Relaxed surfaces of MgNa2Sb4O12 (R-3)

Miller indices refer to the conventional cell with roughly a = 5.2 Å, c = 29.5 Å. A slab's termination, or an adsorbate's site, needn't be the most stable one. Unless it was free, the lattice is the bulk crystal's, which may come from another functional.

A (0001) slab (2 Mg, 4 Na, 24 O and 8 Sb atoms), relaxed in r2SCAN:
38
Lattice="5.2482 0 0 -2.6241 4.5451 0 0 0 33.5124" pbc="T T F"
Na 0 0 7.66
O 2.048 0.002 8.485
O 4.222 1.773 8.485
O 1.602 2.77 8.485
Sb 2.624 1.515 9.615
Sb 0 3.03 9.605
O 0.899 1.563 10.655
O -1.72 2.985 10.655
O 0.821 4.542 10.655
Mg 0 0 11.856
O 1.811 0.02 13.047
O 4.325 1.559 13.047
O 1.736 2.966 13.047
Sb 0 3.03 14.038
Sb 2.624 1.515 14.145
O 0.99 1.776 15.222
O -1.581 2.799 15.222
O 0.591 4.515 15.222
Na 0 0 16.301
Na 0 3.03 17.211
O 1.581 0.231 18.29
O 4.258 1.254 18.29
O 2.034 3.06 18.29
Sb 2.624 1.515 19.367
Sb 0 0 19.474
O 3.512 0.064 20.465
O 0.923 1.471 20.465
O 3.437 3.01 20.465
Mg 0 3.03 21.657
O 1.72 0.045 22.858
O 4.35 1.467 22.858
O 1.803 3.033 22.858
Sb 0 0 23.907
Sb 2.624 1.515 23.897
O 3.647 0.26 25.028
O 1.026 1.257 25.028
O 3.2 3.028 25.028
Na 0 3.03 25.852

A (10-17) slab (4 Mg, 8 Na, 48 O and 16 Sb atoms), relaxed in r2SCAN:
76
Lattice="5.2482 0 0 -2.6241 14.4402 0 0 0 26.6514" pbc="T T F"
O 3.675 0.102 7.425
O 3.743 8.213 7.652
O -0.321 5.484 7.891
O 1.803 11.853 7.918
O 0.932 0.776 8.017
Sb 2.517 13.531 8.283
Na -0.004 2.899 8.375
Sb 0.002 7.22 8.489
O 0.953 9.072 8.461
Na 2.829 4.845 8.77
Mg 0.172 11.13 8.881
O -0.9 12.967 8.891
Sb 2.579 0.372 9.005
O 3.126 2.288 9.2
O 1.759 6.784 9.274
Sb 2.699 8.554 9.27
O -1.702 10.324 9.676
O 1.644 14.133 9.95
O -1.025 7.497 10.117
O 1 3.539 10.395
O 0.978 11.465 10.728
O 1.775 0.777 10.833
Sb 2.59 2.578 11.106
O 3.589 4.298 11.077
O 2.045 8.828 11.141
Sb 2.675 10.664 11.475
Na 2.617 6.337 11.554
O -1.697 12.483 11.658
Mg 5.239 0.022 11.832
O 4.32 1.966 11.916
Na 0.035 8.121 12.001
Sb -0.027 3.765 12.064
O 0.559 5.632 12.333
Sb 0.039 11.868 12.444
O -0.95 10.136 12.459
O 1.675 2.991 12.844
O 0.842 13.664 12.765
O 1.619 10.873 13.134
O 3.629 6.905 13.518
O 0.949 0.347 13.807
O 4.406 4.114 13.887
Sb -0.039 5.91 14.207
O 0.95 7.642 14.192
O -0.559 12.146 14.318
Sb 0.027 14.013 14.587
O 3.552 1.372 14.735
Na -0.035 9.657 14.651
Mg 2.634 3.316 14.819
O 1.697 5.295 14.993
Na 2.631 11.441 15.098
Sb 2.573 7.114 15.176
Sb 0.034 0.76 15.545
O 3.203 8.95 15.51
O 1.659 13.48 15.574
O 0.849 2.561 15.819
O -0.978 6.313 15.924
O -1 14.239 16.256
O 1.025 10.281 16.534
O 3.604 3.645 16.701
O 1.702 7.454 16.975
Sb 2.549 9.224 17.381
O -1.759 10.994 17.377
O 4.746 1.05 17.451
Sb 0.045 2.966 17.647
O 0.9 4.812 17.76
Mg -0.172 6.648 17.77
Na 2.419 12.933 17.882
O -0.953 8.706 18.191
Sb -0.002 10.558 18.162
Na 2.628 0.439 18.276
Sb 2.731 4.247 18.369
O 1.693 2.562 18.635
O 3.445 5.925 18.733
O 0.321 12.294 18.76
O 1.505 9.565 18.999
O 4.198 3.236 19.227

A (01-15) slab (3 Mg, 6 Na, 36 O and 12 Sb atoms), relaxed in r2SCAN:
57
Lattice="5.2482 0 0 2.6241 12.3867 0 0 0 25.2452" pbc="T T F"
O 5.574 5.225 7.295
O 1.498 2.482 7.55
Na 2.43 6.162 7.668
Sb 5.202 3.584 8.087
O 6.84 8.708 8.313
O 6.097 11.461 8.338
O 4.224 1.851 8.519
O 3.468 4.294 8.758
O 4.28 8.209 8.935
Sb 5.356 9.877 8.948
Sb 2.504 2.633 9.239
Mg 7.679 12.378 9.254
O 3.541 10.573 9.512
Na 5.257 6.217 9.729
O 0.915 3.742 9.779
O 1.681 0.89 9.867
Sb 2.677 8.805 9.946
O 2.15 6.942 10.38
O 6.21 9.601 10.706
O 3.154 2.597 11.123
O 6.884 12.334 11.153
Sb 2.525 0.793 11.671
Na 5.194 3.502 11.773
O 3.516 8.638 11.765
O 4.35 5.846 11.855
O 4.235 11.5 12.234
Sb 2.708 6.861 12.277
O 0.952 1.597 12.572
Mg 5.248 9.607 12.623
O 1.672 5.231 12.673
O 6.261 7.715 13.011
Sb 7.788 12.353 12.968
O 3.522 0.982 13.391
Na 2.678 3.326 13.472
O 6.981 10.577 13.48
Sb 5.347 6.034 13.574
O 4.718 4.231 14.123
O 3.612 6.881 14.092
O 4.286 9.613 14.539
O 3.098 12.273 14.866
Sb 2.571 10.409 15.299
O 6.191 5.937 15.379
Na 2.615 0.611 15.517
O 1.709 3.086 15.466
O 6.956 8.642 15.734
Sb 5.368 4.195 16.006
Mg 2.817 6.836 15.991
Sb 5.141 9.338 16.298
O 6.217 11.006 16.31
O 4.404 2.534 16.487
O 3.648 4.976 16.726
O 4.399 7.753 16.907
O 3.656 10.506 16.932
Sb 2.67 3.244 17.158
Na 0.194 0.666 17.577
O 1.126 4.346 17.695
O 2.298 1.602 17.95

A (2-1-13) slab (5 Mg, 10 Na, 60 O and 20 Sb atoms), relaxed in r2SCAN:
95
Lattice="9.0901 0 0 -1.515 10.1457 0 0 0 27.3643" pbc="T T F"
O 2.987 1.203 7.523
O 6.205 1.151 7.544
O 0.074 1.03 7.666
O 0.027 3.519 7.801
Na 4.778 5.177 7.851
Sb 7.625 2.196 8.122
Sb 1.571 2.266 8.083
O 1.074 7.419 8.352
O 4.723 7.399 8.373
O 6.492 3.828 8.544
O 2.726 3.872 8.532
Mg 4.57 0.694 8.709
O 7.516 7.304 8.92
Na -0.238 5.359 9.19
Sb 5.945 8.361 9.38
Sb -0.029 8.506 9.355
Na 2.831 6.812 9.613
O 7.488 9.673 9.824
O 1.432 9.814 9.936
O 4.607 9.798 9.928
O 1.531 2.135 10.056
O 7.602 2.111 10.095
O 4.573 2.206 10.076
Sb 3.026 3.441 10.453
Sb 6.104 3.452 10.453
O 4.559 4.724 10.519
O 1.773 4.856 11.042
O 7.372 4.798 11.119
O 0.223 7.899 11.194
O 5.745 7.862 11.246
Mg 0.007 1.258 11.3
O 3.044 8.063 11.578
Sb 1.5 9.256 11.863
Sb 4.536 9.346 11.869
O 4.516 0.387 12.35
O 1.574 0.407 12.431
O 6.093 2.941 12.411
O 2.999 3.018 12.414
Na 4.516 6.211 12.365
Na 7.571 7.181 12.392
O 7.533 0.381 12.481
O 0.041 2.969 12.544
Sb 1.517 4.292 12.935
Sb 7.583 4.143 12.993
O -0.039 5.455 13.254
O 6.319 5.539 13.625
Mg 4.545 2.036 13.682
O 2.802 5.59 13.666
O 4.773 8.628 13.698
O 1.256 8.679 13.739
O 7.614 8.762 14.111
Sb 6.058 9.926 14.43
Sb -0.008 10.075 14.372
O -0.041 1.104 14.82
O 1.557 3.691 14.883
O 7.516 3.665 14.933
O 2.997 1.131 14.953
O 6.091 1.054 14.951
O 4.574 3.686 15.015
Na 0.004 7.037 14.973
Na 3.06 8.006 15
Sb 3.039 4.872 15.495
Sb 6.075 4.962 15.501
O 4.531 6.155 15.786
Mg -0.007 2.814 16.065
O 1.83 6.356 16.118
O 7.352 6.318 16.17
O 0.203 9.42 16.245
O 5.802 9.362 16.322
O 3.016 9.494 16.845
Sb 2.986 0.62 16.911
Sb 6.065 0.631 16.911
O 4.518 1.867 17.289
O 7.559 1.937 17.308
O 1.488 1.961 17.27
O 2.968 4.42 17.436
O 6.143 4.404 17.428
O 0.087 4.545 17.541
Na 4.744 7.406 17.752
Sb 7.604 5.712 18.009
Sb 1.63 5.857 17.985
Na -1.277 8.859 18.174
O 0.059 6.914 18.444
Mg 4.52 3.378 18.656
O 2.598 0.244 18.82
O 6.364 0.2 18.832
O 2.852 6.819 18.991
O 6.501 6.799 19.012
Sb 1.465 1.876 19.242
Sb 7.519 1.807 19.281
Na 2.797 9.041 19.514
O -0.027 0.553 19.563
O -0.074 3.042 19.698
O 2.885 2.921 19.821
O 6.103 2.87 19.842
